Relaxed surfaces of MgGe3Li2 (Cmcm)

Miller indices refer to the conventional cell with roughly a = 3.6 Å, b = 10.0 Å, c = 12.0 Å. A slab's termination, or an adsorbate's site, needn't be the most stable one. Unless it was free, the lattice is the bulk crystal's, which may come from another functional.

A (110) slab (18 Ge, 12 Li and 6 Mg atoms), relaxed in r2SCAN+rVV10:
36
Lattice="5.1478 0 0 0 11.5211 0 0 0 24.5845" pbc="T T F"
Li 1.179 6.702 7.521
Li 1.179 10.579 7.521
Mg 1.231 2.88 7.757
Ge 3.75 2.88 8.078
Ge 3.692 6.737 8.1
Ge 3.692 10.545 8.1
Ge 5.003 0.901 8.923
Ge 5.003 4.86 8.923
Ge 5.032 8.641 8.852
Li 2.396 0.849 9.918
Li 2.396 4.912 9.918
Mg 2.377 8.641 9.912
Mg 4.673 2.88 10.916
Li 4.693 6.713 10.948
Li 4.693 10.569 10.948
Ge 1.989 2.88 11.944
Ge 1.997 6.72 12.001
Ge 1.997 10.562 12.001
Ge 3.422 0.959 12.584
Ge 3.422 4.802 12.584
Ge 3.43 8.641 12.641
Li 0.726 0.952 13.636
Li 0.726 4.808 13.636
Mg 0.746 8.641 13.669
Mg 3.042 2.88 14.673
Li 3.023 6.609 14.666
Li 3.023 10.673 14.666
Ge 0.387 2.88 15.732
Ge 0.416 6.661 15.662
Ge 0.416 10.621 15.662
Ge 1.727 0.976 16.484
Ge 1.727 4.784 16.484
Ge 1.669 8.641 16.507
Mg 4.188 8.641 16.828
Li 4.24 0.942 17.063
Li 4.24 4.819 17.063
